Relaxed structures: Zr3TaC2N2

Films of Zr3TaC2N2 with (11-20) faces were cut to different thicknesses. Each has the bulk's composition, and bare surfaces. Indices refer to the conventional cell of the ordered crystal (R-3m). The in-plane lattice was held at the bulk's, and all atoms relaxed.

The (11-20) surface of Zr3TaC2N2 (R-3m), 4.8 Å film, relaxed in r2SCAN:
24
Lattice="10.7532 -0.0014 0 -0.9758 5.5272 0 0 0 16.2165" pbc="T T F"
C 6.258 1.968 6.486
C 3.519 3.558 6.486
N 9.307 0.706 6.57
Zr 2.488 1.302 6.591
Zr -0.488 2.764 6.646
Zr 7.289 4.224 6.591
N 0.47 4.82 6.57
Ta 5.377 -0.001 6.717
Zr 0 0 8.108
C 3.945 0.713 8.108
Zr 7.805 1.413 8.108
N 1.032 2.033 8.108
Ta 4.889 2.763 8.108
N 8.745 3.493 8.108
Zr 1.973 4.112 8.108
C 5.833 4.813 8.108
Ta 5.377 -0.001 9.5
N 9.307 0.706 9.646
Zr 2.488 1.302 9.626
Zr -0.488 2.764 9.57
Zr 7.289 4.224 9.626
N 0.47 4.82 9.646
C 6.258 1.968 9.731
C 3.519 3.558 9.731

The (11-20) surface of Zr3TaC2N2 (R-3m), 4.8 Å film, relaxed in PBEsol:
24
Lattice="10.6816 0 0 -0.9686 5.4864 0 0 0 16.2165" pbc="T T F"
C 6.209 1.959 6.492
C 3.504 3.527 6.492
N 9.235 0.701 6.571
Zr 2.459 1.275 6.601
Zr 7.254 4.212 6.601
N 0.478 4.785 6.571
Ta 5.341 0 6.711
Zr -0.484 2.743 6.651
Zr 0 0 8.108
C 3.921 0.697 8.108
Zr 7.753 1.416 8.108
N 1.013 2.021 8.108
Ta 4.856 2.743 8.108
N 8.7 3.466 8.108
Zr 1.96 4.07 8.108
C 5.792 4.789 8.108
Ta 5.341 0 9.506
N 9.235 0.701 9.645
Zr 2.459 1.275 9.615
Zr -0.484 2.743 9.565
Zr 7.254 4.212 9.615
N 0.478 4.785 9.645
C 6.209 1.959 9.724
C 3.504 3.527 9.724

The (11-20) surface of Zr3TaC2N2 (R-3m), 6.4 Å film, relaxed in r2SCAN:
32
Lattice="10.7532 -0.0014 0 -0.9758 5.5272 0 0 0 17.8248" pbc="T T F"
C 6.284 1.973 6.531
C 3.493 3.552 6.531
N 9.334 0.698 6.573
Zr 2.44 1.343 6.589
Zr -0.488 2.764 6.573
Zr 7.337 4.183 6.589
N 0.443 4.828 6.573
Ta 5.377 -0.001 6.782
Ta 4.889 2.763 7.94
Zr 7.818 1.384 8.044
N 0.978 2.057 8.016
N 8.8 3.469 8.016
Zr 1.959 4.142 8.044
Zr 0 0 8.052
C 3.952 0.706 8.068
C 5.825 4.82 8.068
N 9.288 0.705 9.809
Zr 2.447 1.378 9.781
C 6.313 2.056 9.757
Zr -0.488 2.764 9.772
C 3.464 3.47 9.757
Zr 7.33 4.148 9.781
N 0.49 4.821 9.809
Ta 5.377 -0.001 9.885
Ta 4.889 2.763 11.043
Zr 7.825 1.419 11.236
Zr 1.952 4.107 11.236
Zr 0 0 11.252
C 3.981 0.789 11.294
N 0.931 2.064 11.251
N 8.846 3.462 11.251
C 5.796 4.737 11.294

The (11-20) surface of Zr3TaC2N2 (R-3m), 6.4 Å film, relaxed in PBEsol:
32
Lattice="10.6816 0 0 -0.9686 5.4864 0 0 0 17.8248" pbc="T T F"
C 6.243 1.963 6.534
C 3.47 3.523 6.534
N 9.267 0.695 6.574
Zr 2.429 1.322 6.609
Zr -0.484 2.743 6.605
Zr 7.284 4.164 6.609
N 0.446 4.791 6.574
Ta 5.341 0 6.788
N 0.979 2.04 8.025
Ta 4.856 2.743 7.971
N 8.734 3.446 8.025
Zr 0 0 8.065
C 3.928 0.696 8.091
Zr 7.77 1.381 8.059
Zr 1.943 4.105 8.059
C 5.785 4.791 8.091
C 6.269 2.047 9.734
C 3.444 3.439 9.734
N 9.218 0.703 9.799
Zr 2.427 1.362 9.766
Zr -0.484 2.743 9.76
Zr 7.286 4.124 9.766
N 0.495 4.784 9.799
Ta 5.341 0 9.854
Ta 4.856 2.743 11.036
Zr 0 0 11.22
Zr 7.768 1.421 11.216
Zr 1.945 4.066 11.216
C 3.954 0.78 11.29
N 0.93 2.048 11.251
N 8.783 3.439 11.251
C 5.759 4.706 11.29

The (11-20) surface of Zr3TaC2N2 (R-3m), 8.0 Å film, relaxed in r2SCAN:
40
Lattice="10.7532 -0.0014 0 -0.9758 5.5272 0 0 0 19.4331" pbc="T T F"
C 6.296 2.005 6.518
C 3.482 3.52 6.518
N 9.345 0.748 6.603
Zr 2.518 1.44 6.586
Zr -0.488 2.764 6.582
Zr 7.259 4.086 6.586
N 0.433 4.778 6.603
Ta 5.377 -0.001 6.763
Zr 0 0 7.986
Zr 7.804 1.353 8.035
N 0.978 2.074 8.026
Ta 4.889 2.763 8.032
N 8.8 3.452 8.026
Zr 1.973 4.172 8.035
C 3.961 0.72 8.077
C 5.816 4.806 8.077
Ta 5.377 -0.001 9.717
N 9.327 0.689 9.717
Zr 2.488 1.41 9.717
C 6.307 2.053 9.717
Zr -0.488 2.764 9.717
C 3.47 3.472 9.717
Zr 7.289 4.115 9.717
N 0.45 4.837 9.717
Zr 0 0 11.447
C 3.961 0.72 11.356
Zr 7.804 1.353 11.398
N 0.978 2.074 11.407
Ta 4.889 2.763 11.401
N 8.8 3.452 11.407
Zr 1.973 4.172 11.398
C 5.816 4.806 11.356
Ta 5.377 -0.001 12.67
N 9.345 0.748 12.83
Zr 2.518 1.44 12.847
Zr 7.259 4.086 12.847
N 0.433 4.778 12.83
C 6.296 2.005 12.915
Zr -0.488 2.764 12.851
C 3.482 3.52 12.915

The (11-20) surface of Zr3TaC2N2 (R-3m), 8.0 Å film, relaxed in PBEsol:
40
Lattice="10.6816 0 0 -0.9686 5.4864 0 0 0 19.4331" pbc="T T F"
C 6.241 1.981 6.533
C 3.472 3.505 6.533
N 9.263 0.718 6.605
Zr 2.478 1.375 6.618
Zr -0.484 2.743 6.628
Zr 7.235 4.111 6.618
N 0.45 4.769 6.605
Ta 5.341 0 6.771
Zr 0 0 8.02
N 0.977 2.052 8.041
N 8.736 3.435 8.041
C 3.932 0.706 8.097
Zr 7.752 1.366 8.057
Ta 4.856 2.743 8.051
Zr 1.961 4.121 8.057
C 5.781 4.78 8.097
Ta 5.341 0 9.717
N 9.244 0.684 9.717
Zr 2.457 1.383 9.717
C 6.253 2.049 9.717
Zr -0.484 2.743 9.717
C 3.46 3.438 9.717
Zr 7.256 4.104 9.717
N 0.469 4.802 9.717
C 3.932 0.706 11.336
C 5.781 4.78 11.336
Zr 0 0 11.414
Zr 7.752 1.366 11.376
N 0.977 2.052 11.392
Ta 4.856 2.743 11.382
N 8.736 3.435 11.392
Zr 1.961 4.121 11.376
Ta 5.341 0 12.663
N 9.263 0.718 12.828
Zr 2.478 1.375 12.815
Zr -0.484 2.743 12.805
Zr 7.235 4.111 12.815
N 0.45 4.769 12.828
C 6.241 1.981 12.9
C 3.472 3.505 12.9
